Relaxed structures: Fm-3m NaF(100) on Pnma SrZnO2(101)

4 cells of NaF(100) on 1 of SrZnO2(101), with [011] along [010]; the film is strained by +3.7% and −1.1% in the plane and −0.2% along its normal. The learned potential PET-MAD placed the film on the substrate, for up to three pairs of terminations. DFT then relaxed up to 6 Å on each side of the interface, with the rest of the substrate held and the rest of the film rigid, and the same atoms of each slab alone.

The interface (32 F, 32 Na, 32 O, 16 Sr and 16 Zn atoms), relaxed in r2SCAN+rVV10:
128
Lattice="3.3329 0 0 0 12.7135 0 0 0 50.4" pbc="T T F"
Zn 2.499 7.335 6.631
O 0.833 8.261 7.013
Sr 2.501 0.733 7.167
O 2.497 5.578 7.193
O 0.834 2.609 7.509
O 0.833 11.755 7.533
Zn 2.501 3.741 7.603
Sr 2.499 9.907 8.162
Sr 0.833 6.048 8.977
Zn 0.834 12.215 9.491
O 2.5 0.562 9.687
O 2.498 4.25 9.664
O 2.5 7.744 10.015
O 0.832 10.414 10.15
Sr 0.833 2.432 10.251
Zn 0.834 8.497 10.738
Zn 2.5 4.743 11.535
O 2.5 2.812 12.144
Sr 2.5 10.814 12.062
O 0.833 5.503 12.284
O 0.833 8.905 12.659
O 0.833 12.672 12.7
Zn 2.5 1.01 12.878
Sr 2.5 7.107 13.417
Sr 0.833 3.444 14.042
Zn 0.833 9.541 14.581
O 2.5 1.647 14.8
O 2.5 10.593 14.76
O 2.5 5.049 15.176
O 0.833 7.739 15.316
Sr 0.833 12.451 15.398
Zn 0.833 5.808 15.924
Zn 2.5 2.105 16.691
Sr 2.5 8.176 17.217
O 2.5 0.174 17.299
O 0.833 2.865 17.439
O 0.833 6.267 17.815
O 0.833 10.034 17.855
Zn 2.5 11.086 18.033
Sr 2.5 4.469 18.573
Sr 0.833 0.806 19.197
Zn 0.833 6.903 19.737
O 2.5 7.955 19.915
O 2.5 11.722 19.955
O 2.5 2.411 20.331
O 0.833 5.101 20.471
Sr 0.833 9.813 20.553
Zn 0.833 3.176 21.069
Zn 2.499 12.146 21.869
Sr 2.499 5.489 22.335
O 2.498 10.228 22.468
O 0.832 0.201 22.583
O 0.831 7.367 22.862
O 0.832 3.671 22.959
Zn 2.498 8.422 23.101
Sr 2.498 1.863 23.615
Sr 0.831 10.704 24.439
Zn 0.831 4.175 25.024
O 2.497 8.879 25.094
O 2.497 5.282 25.162
Sr 0.831 7.164 25.37
O 0.833 2.336 25.459
O 2.496 12.332 25.515
Zn 0.829 0.531 25.945
Na 2.492 2.573 27.492
Na 2.493 8.94 27.724
F 0.824 7.233 27.777
F 0.826 10.407 27.836
F 0.826 0.778 27.938
F 0.825 4.117 27.857
Na 2.491 5.546 27.856
Na 2.493 11.893 27.917
Na 0.821 0.897 30.14
F 2.488 2.46 30.086
Na 0.821 4.018 30.096
F 2.489 5.655 30.101
Na 0.822 7.232 30.093
F 2.489 8.813 30.058
Na 0.822 10.396 30.129
F 2.489 11.975 30.15
F 0.819 0.87 32.401
Na 2.485 2.462 32.381
F 0.82 4.048 32.383
Na 2.486 5.633 32.378
F 0.82 7.23 32.376
Na 2.486 8.808 32.378
F 0.82 10.391 32.392
Na 2.485 11.991 32.401
Na 0.818 0.867 34.666
F 2.484 2.456 34.666
Na 0.818 4.045 34.666
F 2.484 5.634 34.666
Na 0.818 7.224 34.666
F 2.484 8.813 34.666
Na 0.818 10.402 34.666
F 2.484 11.991 34.666
F 0.818 0.867 36.933
Na 2.484 2.456 36.933
F 0.818 4.045 36.933
Na 2.484 5.634 36.933
F 0.818 7.224 36.933
Na 2.484 8.813 36.933
F 0.818 10.402 36.933
Na 2.484 11.991 36.933
Na 0.818 0.867 39.201
F 2.484 2.456 39.201
Na 0.818 4.045 39.201
F 2.484 5.634 39.201
Na 0.818 7.224 39.201
F 2.484 8.813 39.201
Na 0.818 10.402 39.201
F 2.484 11.991 39.201
F 0.825 0.871 41.48
Na 2.49 2.459 41.485
F 0.825 4.049 41.48
Na 2.49 5.638 41.485
F 0.825 7.228 41.48
Na 2.49 8.816 41.485
F 0.825 10.406 41.48
Na 2.49 11.995 41.485
Na 0.819 0.865 43.75
F 2.487 2.455 43.783
Na 0.819 4.043 43.75
F 2.487 5.633 43.783
Na 0.819 7.221 43.75
F 2.487 8.811 43.783
Na 0.819 10.4 43.75
F 2.487 11.99 43.783

The slab of Pnma SrZnO2(101) alone (32 O, 16 Sr and 16 Zn atoms), relaxed in r2SCAN+rVV10:
64
Lattice="3.3329 0 0 0 12.7135 0 0 0 33.6" pbc="T T F"
Zn 2.499 7.335 7.125
O 0.833 8.261 7.507
Sr 2.501 0.733 7.661
O 2.497 5.578 7.687
O 0.834 2.609 8.003
O 0.833 11.755 8.027
Zn 2.501 3.741 8.097
Sr 2.499 9.907 8.655
Sr 0.833 6.048 9.471
Zn 0.834 12.215 9.985
O 2.5 0.562 10.181
O 2.498 4.25 10.158
O 2.5 7.744 10.509
O 0.832 10.414 10.644
Sr 0.833 2.432 10.745
Zn 0.834 8.497 11.232
Zn 2.5 4.743 12.029
O 2.5 2.812 12.637
Sr 2.5 10.814 12.556
O 0.833 5.503 12.778
O 0.833 8.905 13.153
O 0.833 12.672 13.193
Zn 2.5 1.01 13.372
Sr 2.5 7.107 13.911
Sr 0.833 3.444 14.536
Zn 0.833 9.541 15.075
O 2.5 1.647 15.294
O 2.5 10.593 15.254
O 2.5 5.049 15.67
O 0.833 7.739 15.81
Sr 0.833 12.451 15.891
Zn 0.833 5.808 16.418
Zn 2.5 2.105 17.184
Sr 2.5 8.176 17.711
O 2.5 0.174 17.793
O 0.833 2.865 17.933
O 0.833 6.267 18.309
O 0.833 10.034 18.349
Zn 2.5 11.086 18.527
Sr 2.5 4.469 19.067
Sr 0.833 0.806 19.691
Zn 0.833 6.903 20.231
O 2.5 7.955 20.409
O 2.5 11.722 20.449
O 2.5 2.411 20.825
O 0.833 5.101 20.965
Sr 0.833 9.813 21.047
Zn 0.833 3.182 21.558
Zn 2.5 12.134 22.365
Sr 2.5 5.488 22.851
O 2.499 10.215 22.963
O 0.834 0.161 23.107
O 0.834 3.664 23.444
O 0.834 7.347 23.43
Zn 2.5 8.411 23.617
Sr 2.5 1.862 24.111
Sr 0.834 10.727 24.93
Zn 0.834 4.172 25.489
O 2.5 5.312 25.594
O 2.5 8.88 25.577
O 0.834 2.329 25.902
Sr 0.834 7.186 25.928
O 2.5 12.371 26.094
Zn 0.833 0.581 26.478

The strained slab of Fm-3m NaF(100) alone (32 F and 32 Na atoms), relaxed in r2SCAN+rVV10:
64
Lattice="3.3329 0 0 0 12.7135 0 0 0 30.24" pbc="T T F"
F 0.811 0.859 7.145
F 0.809 4.037 7.145
F 0.81 7.216 7.145
F 0.811 10.394 7.144
Na 2.476 2.448 7.162
Na 2.474 5.626 7.162
Na 2.477 8.804 7.162
Na 2.478 11.983 7.161
Na 0.808 0.86 9.431
F 2.475 2.45 9.435
Na 0.807 4.039 9.432
F 2.475 5.629 9.434
Na 0.813 7.219 9.429
F 2.478 8.807 9.434
Na 0.812 10.396 9.431
F 2.477 11.985 9.434
F 0.81 0.861 11.714
Na 2.475 2.45 11.715
F 0.81 4.039 11.714
Na 2.475 5.628 11.714
F 0.81 7.218 11.713
Na 2.476 8.806 11.713
F 0.81 10.396 11.713
Na 2.477 11.984 11.715
Na 0.81 0.863 13.993
F 2.477 2.452 13.993
Na 0.81 4.041 13.993
F 2.477 5.63 13.993
Na 0.81 7.219 13.993
F 2.477 8.809 13.993
Na 0.81 10.398 13.993
F 2.477 11.987 13.993
F 0.81 0.863 16.261
Na 2.477 2.452 16.261
F 0.81 4.041 16.261
Na 2.477 5.63 16.261
F 0.81 7.219 16.261
Na 2.477 8.809 16.261
F 0.81 10.398 16.261
Na 2.477 11.987 16.261
Na 0.81 0.863 18.528
F 2.477 2.452 18.528
Na 0.81 4.041 18.528
F 2.477 5.63 18.528
Na 0.81 7.219 18.528
F 2.477 8.809 18.528
Na 0.81 10.398 18.528
F 2.477 11.987 18.528
F 0.817 0.867 20.807
Na 2.482 2.455 20.812
F 0.817 4.045 20.807
Na 2.482 5.634 20.812
F 0.817 7.223 20.807
Na 2.482 8.812 20.812
F 0.817 10.402 20.807
Na 2.482 11.99 20.812
Na 0.811 0.86 23.077
F 2.479 2.45 23.111
Na 0.811 4.039 23.077
F 2.479 5.629 23.111
Na 0.811 7.217 23.077
F 2.479 8.807 23.111
Na 0.811 10.395 23.077
F 2.479 11.985 23.111

The interface (32 F, 32 Na, 32 O, 16 Sr and 16 Zn atoms), relaxed in r2SCAN+rVV10:
128
Lattice="3.3329 0 0 0 12.7135 0 0 0 50.4" pbc="T T F"
Sr 0.833 8.679 6.757
Zn 0.835 2.182 6.906
O 2.501 3.225 6.93
O 2.498 6.949 6.966
Sr 0.833 5.063 7.507
O 2.498 10.3 7.49
O 0.831 0.495 7.613
Zn 0.832 11.342 7.906
Zn 2.499 7.295 8.909
Sr 2.498 0.746 9.4
O 2.497 5.438 9.453
O 0.833 8.13 9.492
O 0.832 11.559 9.943
O 0.834 2.646 10.028
Zn 2.501 3.643 10.164
Sr 2.499 9.82 10.615
Sr 0.833 6.057 11.369
Zn 0.833 12.179 11.867
O 2.5 0.517 12.045
O 2.5 4.284 12.085
O 2.5 7.686 12.461
O 0.833 10.377 12.601
Sr 0.833 2.375 12.683
Zn 0.833 8.446 13.21
Zn 2.5 4.743 13.976
Sr 2.5 10.814 14.503
O 2.5 2.812 14.584
O 0.833 5.503 14.724
O 0.833 8.905 15.1
O 0.833 12.672 15.14
Zn 2.5 1.01 15.319
Sr 2.5 7.107 15.858
Sr 0.833 3.444 16.483
Zn 0.833 9.541 17.022
O 2.5 1.647 17.241
O 2.5 10.593 17.201
O 2.5 5.049 17.616
O 0.833 7.739 17.757
Sr 0.833 12.451 17.838
Zn 0.833 5.808 18.365
Zn 2.5 2.105 19.131
O 2.5 0.174 19.74
Sr 2.5 8.176 19.658
O 0.833 2.865 19.88
O 0.833 6.267 20.256
O 0.833 10.034 20.296
Zn 2.5 11.086 20.474
Sr 2.5 4.501 20.94
Sr 0.833 0.736 21.693
Zn 0.834 6.927 22.169
O 2.5 7.947 22.315
O 2.5 11.679 22.413
O 2.5 2.414 22.795
O 0.833 5.133 22.858
Sr 0.833 9.79 22.978
Zn 0.834 3.288 23.37
Zn 2.501 11.931 24.412
Sr 2.502 5.484 24.829
O 0.834 0.19 24.873
O 2.498 10.085 24.876
O 0.835 3.622 25.318
O 0.835 7.306 25.35
Sr 2.501 1.874 25.431
Zn 2.502 8.332 25.489
Na 0.837 10.454 26.908
F 2.503 5.473 27.553
F 2.503 8.679 27.563
Na 0.838 3.916 27.662
Na 0.836 7.09 27.678
F 2.503 11.896 27.662
F 2.503 2.202 27.8
Na 0.837 0.556 27.909
F 0.838 3.91 29.938
Na 2.504 5.508 29.942
F 0.837 7.076 29.912
Na 2.504 8.745 29.868
F 0.838 10.261 29.988
Na 2.505 11.764 29.97
F 0.839 0.718 30.06
Na 2.502 2.307 30.052
F 2.506 5.495 32.228
Na 0.839 7.101 32.22
F 2.505 8.663 32.23
Na 0.838 10.247 32.246
Na 0.841 0.703 32.286
F 2.506 2.33 32.277
Na 0.839 3.917 32.257
F 2.506 11.843 32.269
F 0.84 0.729 34.533
Na 2.506 2.318 34.533
F 0.84 3.907 34.533
Na 2.506 5.496 34.533
F 0.84 7.085 34.533
Na 2.506 8.675 34.533
F 0.84 10.264 34.533
Na 2.506 11.853 34.533
Na 0.84 0.729 36.801
F 2.506 2.318 36.801
Na 0.84 3.907 36.801
F 2.506 5.496 36.801
Na 0.84 7.085 36.801
F 2.506 8.675 36.801
Na 0.84 10.264 36.801
F 2.506 11.853 36.801
F 0.84 0.729 39.068
Na 2.506 2.318 39.068
F 0.84 3.907 39.068
Na 2.506 5.496 39.068
F 0.84 7.085 39.068
Na 2.506 8.675 39.068
F 0.84 10.264 39.068
Na 2.506 11.853 39.068
F 2.513 2.322 41.347
F 2.513 5.5 41.347
F 2.513 8.678 41.347
F 2.513 11.857 41.347
Na 0.845 0.732 41.352
Na 0.845 3.91 41.352
Na 0.845 7.089 41.352
Na 0.845 10.267 41.352
Na 2.507 2.316 43.617
Na 2.507 5.494 43.617
Na 2.507 8.672 43.617
Na 2.507 11.851 43.617
F 0.842 0.727 43.651
F 0.842 3.905 43.651
F 0.842 7.084 43.651
F 0.842 10.262 43.651

The slab of Pnma SrZnO2(101) alone (32 O, 16 Sr and 16 Zn atoms), relaxed in r2SCAN+rVV10:
64
Lattice="3.3329 0 0 0 12.7135 0 0 0 32" pbc="T T F"
Sr 0.833 8.679 6.588
Zn 0.835 2.182 6.737
O 2.501 3.225 6.761
O 2.498 6.949 6.796
Sr 0.833 5.063 7.337
O 2.498 10.3 7.321
O 0.831 0.495 7.443
Zn 0.832 11.342 7.737
Zn 2.499 7.295 8.739
Sr 2.498 0.746 9.23
O 2.497 5.438 9.284
O 0.833 8.13 9.322
O 0.832 11.559 9.774
O 0.834 2.646 9.859
Zn 2.501 3.643 9.995
Sr 2.499 9.82 10.445
Sr 0.833 6.057 11.2
Zn 0.833 12.179 11.698
O 2.5 0.517 11.876
O 2.5 4.284 11.916
O 2.5 7.686 12.292
O 0.833 10.377 12.432
Sr 0.833 2.375 12.514
Zn 0.833 8.446 13.04
Zn 2.5 4.743 13.807
Sr 2.5 10.814 14.333
O 2.5 2.812 14.415
O 0.833 5.503 14.555
O 0.833 8.905 14.931
O 0.833 12.672 14.971
Zn 2.5 1.01 15.149
Sr 2.5 7.107 15.689
Sr 0.833 3.444 16.314
Zn 0.833 9.541 16.853
O 2.5 10.593 17.031
O 2.5 1.647 17.071
O 2.5 5.049 17.447
O 0.833 7.739 17.587
Sr 0.833 12.451 17.669
Zn 0.833 5.808 18.196
Zn 2.5 2.105 18.962
Sr 2.5 8.176 19.489
O 2.5 0.174 19.571
O 0.833 2.865 19.711
O 0.833 6.267 20.087
O 0.833 10.034 20.127
Zn 2.5 11.086 20.305
Sr 2.5 4.492 20.783
Sr 0.833 0.736 21.548
Zn 0.833 6.913 21.994
O 2.5 7.912 22.148
O 2.499 11.709 22.234
O 2.499 2.408 22.69
O 0.832 5.122 22.718
Sr 0.833 9.802 22.76
Zn 0.833 3.266 23.251
Zn 2.499 11.915 24.268
Sr 2.499 5.488 24.647
O 2.499 10.043 24.552
O 0.833 0.238 24.703
O 0.833 3.612 25.201
O 0.833 7.317 25.256
Zn 2.5 8.358 25.255
Sr 2.499 1.877 25.37
